Relaxed structures from a DFT study of an N vacancy near the interface of Si3N4 on the polar faces of GaN

They can include metastable forms and reference structures, such as a clean host or a free molecule. Learned potentials proposed many of the starting structures, and made any amorphous part.

A periodic cell (Ga75H21N145Si50, net moment 1 μB), relaxed in r2SCAN:
291
Lattice="11.4786 0 0 -0.4415 11.4701 0 -0.2932 -0.2245 23.9293" pbc="T T T"
H 7.253 10.286 0.025
N 10.161 1.233 0.447
N 0.015 6.605 0.615
N 9.176 4.399 0.691
N 1.685 0.43 0.838
N 6.991 1.966 0.795
N 3.842 2.72 0.84
N 0.759 3.568 0.839
N 6.126 4.985 0.77
N 2.161 8.85 0.844
N 10.535 9.627 0.793
N 4.3 11.093 0.773
N 3.051 5.778 0.873
N 8.301 7.353 0.938
N 5.262 8.08 0.896
N 7.417 10.403 1.014
Ga 8.735 2.497 1.252
Ga 9.233 10.971 1.32
Ga 6.527 0.272 1.443
Ga 3.372 0.903 1.449
Ga 0.405 1.68 1.357
Ga 5.693 3.173 1.41
Ga 10.94 4.859 1.444
Ga 4.746 6.264 1.419
Ga 1.78 7.027 1.393
Ga 10.127 7.837 1.377
Ga 0.84 10.18 1.386
Ga 2.58 4.086 1.469
Ga 7.842 5.558 1.466
Ga 3.911 9.34 1.485
Ga 6.995 8.614 1.563
N 0.356 1.739 3.336
N 8.794 2.501 3.271
N 10.102 7.845 3.33
N 9.22 10.936 3.299
N 6.532 0.194 3.397
N 3.473 0.946 3.4
N 5.654 3.259 3.37
N 2.569 3.999 3.411
N 10.963 4.823 3.359
N 7.874 5.546 3.386
N 4.813 6.315 3.388
N 1.692 7.085 3.371
N 3.908 9.363 3.408
N 0.813 10.121 3.362
N 7 8.61 3.466
Ga 1.681 0.448 3.985
Ga 10.091 1.235 3.991
Ga 7.011 1.993 3.959
Ga 3.901 2.731 4.027
Ga 0.803 3.503 4.004
Ga 9.206 4.261 3.99
Ga 6.1 5.028 4.022
Ga 3.025 5.802 3.991
Ga -0.054 6.596 4.026
Ga 8.347 7.332 4.024
Ga 2.122 8.862 4.023
Ga 10.531 9.647 3.981
Ga 7.455 10.426 4.005
Ga 5.226 8.083 4.057
Ga 4.343 11.155 4.052
N 7.008 1.983 5.93
N 9.213 4.27 5.939
N 10.53 9.645 5.939
N 1.688 0.453 5.958
N 10.094 1.22 5.955
N 3.903 2.739 5.977
N 0.81 3.505 5.958
N 6.115 5.029 5.963
N 3.023 5.8 5.953
N -0.066 6.578 5.97
N 8.342 7.34 5.963
N 5.226 8.092 5.991
N 2.131 8.873 5.971
N 7.454 10.411 5.957
N 4.343 11.156 5.996
Ga 6.56 0.205 6.596
Ga 3.447 0.961 6.618
Ga 0.381 1.726 6.623
Ga 8.763 2.487 6.587
Ga 5.675 3.239 6.591
Ga 2.578 4.018 6.601
Ga 10.98 4.783 6.593
Ga 7.883 5.549 6.566
Ga 4.786 6.296 6.6
Ga 1.714 7.082 6.594
Ga 10.103 7.875 6.603
Ga 7.003 8.622 6.576
Ga 3.896 9.368 6.611
Ga 0.81 10.148 6.62
Ga 9.216 10.908 6.608
N 8.761 2.492 8.539
N 5.671 3.232 8.541
N 10.995 4.784 8.544
N 7.882 5.561 8.502
N 4.793 6.285 8.546
N 1.721 7.085 8.535
N 6.999 8.623 8.518
N 3.896 9.352 8.55
N 6.55 0.19 8.557
N 3.448 0.961 8.573
N 0.392 1.72 8.596
N 2.58 4.013 8.558
N 10.111 7.9 8.552
N 0.821 10.144 8.591
N 9.216 10.904 8.568
Ga 9.207 4.297 9.127
Ga -0.05 6.596 9.135
Ga 8.336 7.35 9.119
Ga 5.238 8.078 9.141
Ga 10.088 1.221 9.191
Ga 6.995 1.973 9.187
Ga 3.902 2.744 9.211
Ga 0.835 3.507 9.238
Ga 6.132 5.012 9.157
Ga 3.018 5.795 9.193
Ga 2.138 8.856 9.221
Ga 7.445 10.392 9.184
Ga 4.321 11.136 9.172
Ga 1.711 0.437 9.282
Ga 10.549 9.676 9.28
N 8.349 7.372 11.034
N 10.066 1.234 11.13
N 9.201 4.337 11.05
N 6.147 4.979 11.108
N 3.012 5.795 11.136
N -0.053 6.629 11.054
N 5.254 8.042 11.077
N 4.281 11.088 11.107
N 6.996 1.952 11.155
N 3.903 2.748 11.164
N 0.83 3.517 11.234
N 2.154 8.829 11.177
N 7.433 10.386 11.151
N 1.726 0.421 11.266
N 10.561 9.738 11.312
Ga 10.966 4.861 11.646
Ga 6.479 0.146 11.711
Ga 8.777 2.558 11.687
Ga 7.875 5.621 11.716
Ga 4.802 6.247 11.701
Ga 10.096 7.893 11.722
Ga 7.006 8.581 11.706
Ga 0.353 1.7 11.846
Ga 5.673 3.212 11.775
Ga 1.686 7.045 11.804
Ga 3.941 9.278 11.751
Ga 3.498 0.959 11.858
Ga 2.608 4.043 11.906
Ga 9.13 10.991 11.861
Ga 0.935 10.097 12.01
H 3.794 1.118 13.444
H 0.204 1.484 13.38
N 6.092 -0.041 13.539
N 8.951 2.938 13.539
N 10.801 5.194 13.578
N 8.093 5.776 13.634
N 5.016 6.095 13.596
N 10.011 7.82 13.62
N 7 8.277 13.6
N 1.42 7.118 13.723
N 4.074 8.67 13.744
N 2.955 4.247 13.775
N 9.022 -0.038 13.917
N 5.579 3.123 13.859
H -0.01 4.524 13.996
N 1.578 9.802 13.961
H 6.55 3.366 14.09
Si 9.155 4.562 14.069
H 4.279 9.61 14.121
Si -0.201 6.833 14.237
Si 8.421 7.417 14.157
Si 5.511 7.598 14.196
Si 4.553 4.638 14.343
H 0.433 2.623 14.409
Si 2.399 8.324 14.475
H 9.316 10.938 14.466
Si 5.582 1.301 14.561
Si 6.952 11.145 14.607
Si 8.824 1.685 14.684
N 0.539 3.357 15.115
N 7.247 1.35 15.249
Si 2.17 3.856 15.232
Si 0.919 10.581 15.263
N 1.522 0.792 15.496
N 9.2 4.298 15.733
N 10.698 10.599 15.716
N 3.371 2.715 15.835
N 4.656 0.431 15.904
N 10.085 1.778 15.874
N 5.718 7.632 15.908
N 8.504 7.859 15.874
N 6.597 10.158 15.93
N -0.372 6.782 15.986
Si 10.591 3.392 16.137
N 4.69 4.832 16.07
N 2.813 8.026 16.165
Si -0.101 0.777 16.27
Si 3.023 1.156 16.281
N 1.935 5.214 16.339
H 9.042 5.08 16.354
Si 7.06 8.578 16.45
Si 9.862 7.599 16.903
Si 4.389 7.912 16.889
N 1.355 10.054 16.913
Si 5.282 10.853 16.925
H 6.434 2.082 17.049
Si 4.529 3.346 16.969
Si 0.444 5.639 17.078
Si 3.414 5.392 17.173
Si -0.291 10.207 17.341
N 4.272 9.551 17.543
N 11.069 4.114 17.574
Si 2.538 9.142 17.626
N 5.694 2.369 17.697
H 7.006 6.084 17.821
N 2.601 1.352 17.926
N -0.114 0.338 18.009
N 10.441 8.882 17.994
N 9.569 6.472 18.134
N 4.047 6.691 18.079
N 6.86 0.122 18.169
N 3.479 4.01 18.183
N 7.122 8.77 18.159
H 2.072 0.608 18.353
Si 8.082 6.047 18.831
Si 2.681 2.731 18.934
Si 7.391 10.371 18.879
Si 10.103 3.918 19.043
Si 5.922 1.304 19.134
N 9.678 2.235 19.147
H 8.684 2.216 19.349
N 2.073 8.833 19.348
Si 10.389 0.7 19.419
N 8.426 4.473 19.393
Si 10.835 6.664 19.388
N 9.007 10.682 19.49
Si 6.525 8.127 19.721
Si 10.141 9.31 19.688
Si 4.237 6.327 19.799
N 5.003 -0.047 19.949
N 1.333 3.037 19.988
N -0.413 5.054 19.966
N 3.86 2.306 20.09
N 5.401 4.943 20.16
N 2.47 5.94 20.236
Si 1.445 7.361 20.16
N 6.437 2.529 20.337
N 7.532 6.875 20.261
N 4.903 7.944 20.251
N 6.664 9.759 20.319
Si 7.117 4.12 20.432
N 9.921 7.802 20.371
N 2.166 0.348 20.504
Si 1.158 4.679 20.612
N 0.002 9.918 20.621
Si 1.734 10.098 20.576
Si 4.913 3.394 20.744
Si 3.802 0.758 20.792
Si 4.803 9.757 20.793
Si 1.144 1.612 21.067
N 11.011 0.929 21.16
H -0.36 10.723 21.153
Si 8.723 7.386 21.495
N 3.155 9.897 21.656
N 0.756 7.493 21.89
H 0.194 8.345 21.855
Si 7.271 10.099 21.925
N 8.374 0.297 22.137
N 7.357 4.342 22.179
N 0.767 4.85 22.324
N 4.52 3.648 22.405
N 9.565 6.026 22.384
N 8.204 8.752 22.352
N 5.54 10.159 22.401
H 7.574 0.834 22.493
N 4.093 0.954 22.471
Si 9.817 1.262 22.508
N 1.686 2.316 22.55
N 10.122 3.042 22.516
H 5.474 6.137 22.579
Si -0.161 6.252 22.741
Si 8.968 4.405 22.844
Si 3.437 2.417 23.048
Si 0.384 3.369 23.044
Si 5.781 4.74 22.95
Si 4.059 10.836 22.952
H 1.899 8.586 23.75
H 10.157 9.379 23.702
H 5.01 7.905 23.805
H 7.959 7.287 23.857

A periodic cell (Ga75H21N145Si50, net moment 1 μB), relaxed in r2SCAN:
291
Lattice="11.4786 0 0 -0.4415 11.4701 0 -0.2932 -0.2245 23.9293" pbc="T T T"
H 7.245 10.288 0.024
N 10.155 1.234 0.442
N 0.01 6.606 0.615
N 9.171 4.399 0.69
N 1.678 0.43 0.836
N 6.984 1.966 0.795
N 3.835 2.72 0.838
N 0.753 3.568 0.838
N 6.122 4.985 0.766
N 2.155 8.85 0.843
N 10.529 9.628 0.792
N 4.293 11.093 0.772
N 3.045 5.779 0.872
N 8.296 7.354 0.937
N 5.256 8.08 0.894
N 7.41 10.404 1.013
Ga 8.729 2.497 1.25
Ga 9.226 10.972 1.316
Ga 6.521 0.273 1.442
Ga 3.365 0.904 1.447
Ga 0.398 1.679 1.354
Ga 5.686 3.174 1.408
Ga 10.934 4.859 1.442
Ga 4.742 6.263 1.416
Ga 1.774 7.028 1.392
Ga 10.121 7.837 1.376
Ga 0.834 10.18 1.385
Ga 2.574 4.086 1.468
Ga 7.837 5.558 1.464
Ga 3.905 9.339 1.484
Ga 6.989 8.614 1.561
N 0.35 1.739 3.334
N 8.789 2.501 3.269
N 10.097 7.845 3.33
N 9.214 10.936 3.297
N 6.526 0.195 3.397
N 3.467 0.946 3.399
N 5.648 3.259 3.368
N 2.563 3.999 3.41
N 10.958 4.823 3.358
N 7.868 5.547 3.384
N 4.808 6.315 3.386
N 1.686 7.085 3.37
N 3.902 9.363 3.406
N 0.807 10.121 3.361
N 6.994 8.611 3.465
Ga 1.675 0.448 3.983
Ga 10.085 1.235 3.989
Ga 7.006 1.993 3.957
Ga 3.895 2.731 4.025
Ga 0.797 3.503 4.003
Ga 9.2 4.261 3.989
Ga 6.095 5.028 4.021
Ga 3.02 5.802 3.989
Ga -0.06 6.596 4.025
Ga 8.341 7.332 4.022
Ga 2.116 8.862 4.022
Ga 10.524 9.647 3.979
Ga 7.449 10.426 4.004
Ga 5.22 8.083 4.056
Ga 4.337 11.155 4.05
N 7.002 1.983 5.928
N 9.208 4.27 5.938
N 10.524 9.645 5.938
N 1.683 0.453 5.957
N 10.088 1.22 5.954
N 3.898 2.738 5.976
N 0.805 3.505 5.957
N 6.109 5.029 5.962
N 3.018 5.8 5.952
N -0.072 6.578 5.97
N 8.336 7.34 5.962
N 5.221 8.092 5.99
N 2.125 8.873 5.97
N 7.449 10.411 5.956
N 4.338 11.156 5.995
Ga 6.554 0.205 6.595
Ga 3.441 0.961 6.617
Ga 0.375 1.726 6.622
Ga 8.757 2.487 6.586
Ga 5.669 3.239 6.59
Ga 2.573 4.018 6.599
Ga 10.974 4.783 6.592
Ga 7.878 5.549 6.565
Ga 4.78 6.296 6.599
Ga 1.708 7.082 6.593
Ga 10.097 7.875 6.601
Ga 6.997 8.622 6.575
Ga 3.89 9.368 6.61
Ga 0.804 10.148 6.619
Ga 9.21 10.908 6.607
N 8.755 2.492 8.538
N 5.665 3.232 8.541
N 10.989 4.784 8.543
N 7.876 5.561 8.501
N 4.787 6.284 8.546
N 1.715 7.085 8.534
N 6.993 8.623 8.518
N 3.89 9.352 8.549
N 6.544 0.19 8.557
N 3.442 0.961 8.572
N 0.386 1.72 8.595
N 2.574 4.012 8.557
N 10.106 7.9 8.55
N 0.815 10.144 8.59
N 9.21 10.904 8.567
Ga 9.201 4.296 9.127
Ga -0.056 6.596 9.134
Ga 8.33 7.35 9.118
Ga 5.232 8.078 9.14
Ga 10.083 1.221 9.191
Ga 6.989 1.973 9.186
Ga 3.896 2.744 9.211
Ga 0.83 3.506 9.237
Ga 6.126 5.012 9.156
Ga 3.012 5.795 9.192
Ga 2.132 8.855 9.219
Ga 7.439 10.392 9.184
Ga 4.315 11.136 9.171
Ga 1.706 0.437 9.28
Ga 10.544 9.676 9.279
N 8.343 7.371 11.033
N 10.06 1.234 11.13
N 9.196 4.336 11.051
N 6.141 4.979 11.108
N 3.006 5.794 11.136
N -0.059 6.629 11.053
N 5.248 8.042 11.076
N 4.275 11.088 11.107
N 6.991 1.952 11.155
N 3.897 2.748 11.163
N 0.824 3.516 11.234
N 2.148 8.829 11.176
N 7.427 10.386 11.151
N 1.719 0.421 11.264
N 10.555 9.738 11.311
Ga 10.961 4.86 11.646
Ga 6.474 0.146 11.711
Ga 8.772 2.557 11.689
Ga 7.87 5.62 11.716
Ga 4.796 6.246 11.701
Ga 10.09 7.893 11.721
Ga 7 8.581 11.705
Ga 3.934 9.277 11.749
Ga 0.348 1.7 11.846
Ga 5.667 3.211 11.774
Ga 1.68 7.045 11.803
Ga 3.491 0.958 11.858
Ga 2.602 4.042 11.906
Ga 9.125 10.99 11.86
Ga 0.929 10.097 12.008
H 3.779 1.115 13.443
H 0.2 1.484 13.38
N 6.089 -0.036 13.541
N 8.95 2.936 13.541
N 10.796 5.193 13.579
N 8.088 5.774 13.634
N 5.01 6.094 13.596
N 10.004 7.819 13.619
N 6.994 8.276 13.599
N 1.413 7.118 13.723
N 4.068 8.67 13.743
N 2.95 4.246 13.775
N 9.018 -0.036 13.92
N 5.575 3.122 13.86
H -0.014 4.524 13.997
N 1.573 9.802 13.959
H 6.545 3.366 14.088
Si 9.151 4.561 14.071
H 4.273 9.61 14.121
Si -0.207 6.833 14.236
Si 8.415 7.416 14.156
Si 5.505 7.597 14.195
Si 4.548 4.637 14.344
H 0.429 2.619 14.412
Si 2.393 8.324 14.474
H 9.312 10.938 14.469
Si 5.58 1.303 14.564
Si 6.948 11.146 14.609
Si 8.822 1.685 14.688
N 0.535 3.355 15.116
Si 2.166 3.856 15.232
N 7.244 1.351 15.255
Si 0.912 10.581 15.261
N 1.515 0.791 15.498
N 9.197 4.298 15.734
N 10.691 10.597 15.713
N 3.366 2.715 15.836
N 4.651 0.433 15.906
N 10.078 1.779 15.886
N 5.711 7.632 15.907
N 8.496 7.858 15.873
N 6.591 10.159 15.931
N -0.379 6.784 15.985
Si 10.592 3.395 16.139
N 4.685 4.83 16.072
N 2.808 8.025 16.163
Si -0.108 0.773 16.277
Si 3.016 1.156 16.282
N 1.929 5.215 16.338
H 9.042 5.08 16.355
Si 7.053 8.577 16.45
Si 9.852 7.595 16.903
Si 4.383 7.911 16.889
N 1.348 10.049 16.909
Si 5.276 10.852 16.925
H 6.413 2.068 17.041
Si 4.522 3.345 16.971
Si 0.439 5.645 17.077
Si 3.408 5.392 17.173
Si -0.298 10.198 17.338
N 4.265 9.551 17.543
N 11.063 4.125 17.575
Si 2.531 9.14 17.625
N 5.688 2.366 17.7
H 6.99 6.088 17.821
N 2.591 1.353 17.926
N -0.123 0.322 18.011
N 10.435 8.876 17.994
N 9.556 6.47 18.134
N 4.039 6.691 18.079
N 6.861 0.124 18.17
N 3.471 4.01 18.183
N 7.113 8.768 18.16
H 2.06 0.609 18.351
H 8.717 2.185 18.804
Si 8.068 6.044 18.829
Si 2.668 2.733 18.933
Si 7.385 10.367 18.883
Si 5.919 1.298 19.138
N 9.673 2.231 19.144
Si 10.099 3.919 19.052
N 2.063 8.832 19.346
Si 10.377 0.699 19.422
N 8.413 4.463 19.374
Si 10.824 6.662 19.385
N 8.998 10.677 19.491
Si 6.517 8.124 19.722
Si 10.133 9.309 19.687
Si 4.232 6.322 19.799
N 4.993 -0.046 19.945
N 1.314 3.04 19.981
N -0.426 5.054 19.975
N 3.835 2.313 20.1
N 5.394 4.942 20.157
N 2.462 5.937 20.235
Si 1.437 7.359 20.159
N 6.414 2.52 20.341
N 7.526 6.873 20.26
N 4.894 7.941 20.251
N 6.653 9.757 20.32
Si 7.121 4.091 20.428
N 9.915 7.801 20.37
N 2.156 0.347 20.503
Si 1.15 4.679 20.614
N -0.007 9.918 20.623
Si 1.725 10.097 20.576
Si 4.9 3.397 20.741
Si 3.792 0.76 20.791
Si 4.794 9.755 20.793
N 11.001 0.941 21.146
Si 1.137 1.615 21.062
H -0.368 10.725 21.151
Si 8.716 7.385 21.493
N 3.147 9.896 21.655
N 0.748 7.492 21.888
H 0.187 8.344 21.853
Si 7.263 10.098 21.925
N 8.367 0.294 22.137
N 7.356 4.331 22.174
N 0.761 4.851 22.326
N 4.513 3.651 22.405
N 9.558 6.026 22.384
N 8.197 8.751 22.35
N 5.531 10.159 22.4
H 7.564 0.836 22.481
N 4.085 0.954 22.469
Si 9.806 1.266 22.499
N 1.679 2.316 22.546
N 10.117 3.044 22.515
H 5.48 6.136 22.574
Si -0.168 6.252 22.741
Si 8.963 4.404 22.843
Si 5.779 4.737 22.945
Si 3.431 2.418 23.046
Si 0.379 3.368 23.043
Si 4.051 10.837 22.951
H 1.894 8.587 23.749
H 10.151 9.379 23.701
H 5.005 7.906 23.803
H 7.954 7.287 23.856

A periodic cell (Ga75H21N145Si50, charge +1), relaxed in r2SCAN:
291
Lattice="11.4786 0 0 -0.4415 11.4701 0 -0.2932 -0.2245 23.9293" pbc="T T T"
H 7.252 10.293 0.027
N 10.16 1.237 0.445
N 0.021 6.618 0.591
N 9.177 4.405 0.692
N 1.685 0.435 0.834
N 6.99 1.969 0.793
N 3.84 2.722 0.841
N 0.759 3.571 0.841
N 6.127 4.987 0.772
N 2.163 8.857 0.844
N 10.537 9.635 0.794
N 4.299 11.095 0.778
N 3.052 5.782 0.863
N 8.302 7.358 0.937
N 5.262 8.084 0.899
N 7.417 10.407 1.016
Ga 8.732 2.5 1.261
Ga 9.232 10.975 1.326
Ga 0.405 1.681 1.364
Ga 5.693 3.175 1.417
Ga 10.942 4.865 1.444
Ga 4.746 6.268 1.424
Ga 1.785 7.032 1.392
Ga 10.127 7.846 1.376
Ga 0.841 10.188 1.394
Ga 6.529 0.277 1.451
Ga 3.369 0.907 1.458
Ga 2.583 4.092 1.474
Ga 7.842 5.564 1.472
Ga 3.914 9.343 1.496
Ga 6.995 8.618 1.569
N 0.356 1.745 3.339
N 8.795 2.507 3.274
N 10.104 7.851 3.328
N 9.22 10.942 3.303
N 6.532 0.201 3.402
N 3.473 0.952 3.406
N 5.654 3.264 3.374
N 2.569 4.006 3.413
N 10.964 4.832 3.357
N 7.874 5.553 3.389
N 4.812 6.32 3.391
N 1.692 7.092 3.367
N 3.908 9.369 3.414
N 0.814 10.128 3.366
N 7.001 8.616 3.47
Ga 1.682 0.455 3.993
Ga 10.092 1.241 3.997
Ga 7.011 1.999 3.966
Ga 3.901 2.738 4.032
Ga 0.804 3.51 4.008
Ga 9.207 4.269 3.994
Ga 6.1 5.034 4.027
Ga 3.025 5.809 3.996
Ga -0.053 6.604 4.029
Ga 8.348 7.338 4.028
Ga 2.122 8.868 4.029
Ga 10.531 9.653 3.985
Ga 7.455 10.432 4.011
Ga 5.227 8.088 4.063
Ga 4.343 11.162 4.059
N 7.008 1.991 5.936
N 9.215 4.278 5.943
N 10.531 9.652 5.944
N 1.689 0.462 5.965
N 10.094 1.228 5.961
N 3.903 2.747 5.983
N 0.81 3.513 5.962
N 6.116 5.036 5.968
N 3.023 5.808 5.958
N -0.066 6.586 5.973
N 8.344 7.348 5.966
N 5.227 8.099 5.996
N 2.131 8.88 5.977
N 7.455 10.418 5.963
N 4.343 11.164 6.003
Ga 6.561 0.213 6.601
Ga 3.447 0.97 6.623
Ga 0.381 1.734 6.628
Ga 8.764 2.495 6.592
Ga 5.675 3.247 6.596
Ga 2.578 4.026 6.604
Ga 10.98 4.791 6.597
Ga 7.884 5.557 6.57
Ga 4.786 6.304 6.604
Ga 1.713 7.09 6.599
Ga 10.104 7.882 6.606
Ga 7.004 8.629 6.579
Ga 3.896 9.375 6.615
Ga 0.811 10.157 6.625
Ga 9.217 10.916 6.612
N 8.761 2.501 8.546
N 5.67 3.241 8.55
N 7.883 5.57 8.508
N 1.72 7.094 8.542
N 7 8.63 8.524
N 6.55 0.198 8.564
N 3.448 0.972 8.581
N 0.393 1.73 8.604
N 2.58 4.022 8.564
N 10.994 4.795 8.551
N 4.792 6.293 8.552
N 10.112 7.909 8.558
N 3.896 9.361 8.556
N 0.822 10.156 8.6
N 9.218 10.913 8.573
Ga 9.207 4.305 9.131
Ga -0.051 6.606 9.139
Ga 8.337 7.359 9.123
Ga 5.239 8.087 9.142
Ga 10.089 1.231 9.196
Ga 6.995 1.981 9.191
Ga 3.901 2.755 9.216
Ga 0.835 3.517 9.24
Ga 6.132 5.022 9.158
Ga 3.018 5.804 9.196
Ga 2.139 8.865 9.222
Ga 7.446 10.4 9.184
Ga 4.321 11.146 9.171
Ga 1.712 0.449 9.288
Ga 10.55 9.685 9.281
N 8.351 7.381 11.043
N 10.069 1.244 11.138
N 9.201 4.345 11.06
N 6.147 4.99 11.112
N 3.011 5.803 11.144
N -0.054 6.64 11.065
N 5.254 8.052 11.083
N 4.28 11.099 11.11
N 6.996 1.961 11.164
N 3.901 2.763 11.177
N 0.828 3.531 11.242
N 2.154 8.839 11.184
N 7.435 10.394 11.153
N 1.729 0.437 11.286
N 10.562 9.748 11.321
Ga 10.964 4.872 11.646
Ga 6.483 0.151 11.709
Ga 8.778 2.565 11.693
Ga 7.874 5.629 11.715
Ga 4.802 6.256 11.701
Ga 10.096 7.906 11.724
Ga 7.005 8.591 11.707
Ga 3.941 9.288 11.749
Ga 5.676 3.225 11.777
Ga 1.688 7.056 11.803
Ga 3.507 0.972 11.852
Ga 0.352 1.717 11.855
Ga 2.602 4.056 11.91
Ga 9.13 11 11.857
Ga 0.935 10.108 12.007
H 0.203 1.531 13.395
N 6.083 -0.06 13.535
H 3.869 1.149 13.461
N 8.957 2.943 13.55
N 10.801 5.207 13.595
N 8.091 5.782 13.639
N 5.006 6.1 13.601
N 10.01 7.829 13.635
N 6.997 8.282 13.605
N 1.423 7.125 13.735
N 2.935 4.26 13.795
N 4.073 8.677 13.751
N 9.012 -0.027 13.927
N 5.566 3.136 13.86
H -0.004 4.54 13.996
N 1.579 9.809 13.966
H 6.535 3.373 14.104
Si 9.149 4.567 14.074
H 4.284 9.619 14.118
Si -0.196 6.849 14.227
Si 8.414 7.421 14.156
Si 5.507 7.602 14.196
Si 4.547 4.643 14.343
H 0.411 2.654 14.421
Si 5.539 1.29 14.529
Si 2.404 8.336 14.476
H 9.305 10.944 14.47
Si 6.939 11.151 14.607
Si 8.803 1.686 14.687
N 7.22 1.356 15.238
N 0.529 3.366 15.154
Si 2.171 3.844 15.248
Si 0.908 10.585 15.26
N 1.507 0.796 15.501
N 9.192 4.308 15.743
N 10.687 10.597 15.717
N 3.361 2.709 15.846
N 4.638 0.423 15.904
N 10.062 1.778 15.902
N 5.714 7.631 15.911
N 8.496 7.863 15.876
N 6.587 10.163 15.933
N -0.367 6.806 16.016
N 4.679 4.827 16.075
Si 10.567 3.387 16.15
N 2.81 8.023 16.172
Si -0.115 0.774 16.277
Si 3.012 1.147 16.287
H 9.015 5.085 16.363
N 1.928 5.229 16.379
Si 7.05 8.584 16.448
Si 9.832 7.616 16.919
Si 4.39 7.913 16.894
N 1.344 10.053 16.913
Si 5.273 10.857 16.922
H 6.405 2.052 17.031
Si 4.525 3.336 16.971
Si 0.398 5.592 16.978
Si 3.431 5.391 17.189
Si -0.301 10.204 17.34
N 11.052 4.154 17.587
Si 2.536 9.146 17.61
N 4.265 9.552 17.55
N 5.69 2.358 17.698
H 6.968 6.07 17.813
N 2.59 1.347 17.931
N -0.125 0.324 18.015
N 10.429 8.882 18
N 9.535 6.461 18.124
N 4.054 6.691 18.087
N 6.861 0.124 18.17
N 3.475 4.003 18.185
N 7.118 8.768 18.16
H 2.062 0.604 18.361
H 8.709 2.186 18.831
Si 8.04 6.032 18.824
Si 2.67 2.726 18.935
Si 7.383 10.369 18.882
Si 5.92 1.293 19.138
N 9.678 2.233 19.131
Si 10.086 3.916 19.078
N 2.05 8.818 19.342
Si 10.38 0.7 19.428
N 8.41 4.461 19.38
Si 10.751 6.641 19.394
N 8.997 10.681 19.495
Si 6.519 8.13 19.723
Si 10.131 9.321 19.691
Si 4.264 6.312 19.8
N 4.99 -0.048 19.946
N 1.304 3.032 19.972
N -0.427 5.052 19.98
N 3.828 2.313 20.109
Si 1.506 7.342 20.13
N 5.404 4.933 20.155
N 2.473 5.908 20.214
N 6.414 2.513 20.342
N 7.529 6.875 20.254
N 4.899 7.937 20.257
N 6.653 9.76 20.32
Si 7.122 4.08 20.441
N 9.918 7.803 20.364
N 2.155 0.341 20.504
Si 1.152 4.659 20.621
N -0.012 9.913 20.641
Si 1.723 10.095 20.591
Si 4.901 3.39 20.748
Si 3.791 0.758 20.795
Si 4.796 9.758 20.797
N 10.999 0.938 21.147
Si 1.136 1.608 21.066
H -0.369 10.729 21.159
Si 8.711 7.379 21.496
H 0.18 8.311 21.74
N 3.145 9.886 21.656
N 0.727 7.447 21.772
Si 7.263 10.103 21.927
N 8.366 0.294 22.142
N 7.358 4.327 22.178
N 0.766 4.841 22.322
N 8.204 8.753 22.336
N 4.516 3.649 22.407
N 9.561 6.019 22.366
N 5.531 10.157 22.4
H 7.568 0.83 22.507
N 4.085 0.949 22.47
Si 9.806 1.263 22.514
N 1.682 2.315 22.542
N 10.121 3.043 22.512
H 5.486 6.131 22.572
Si -0.17 6.235 22.729
Si 8.965 4.396 22.85
Si 5.781 4.735 22.957
Si 4.054 10.837 22.962
Si 3.435 2.415 23.053
Si 0.382 3.36 23.051
H 10.166 9.393 23.702
H 5.009 7.91 23.809
H 1.919 8.615 23.751
H 7.954 7.288 23.857
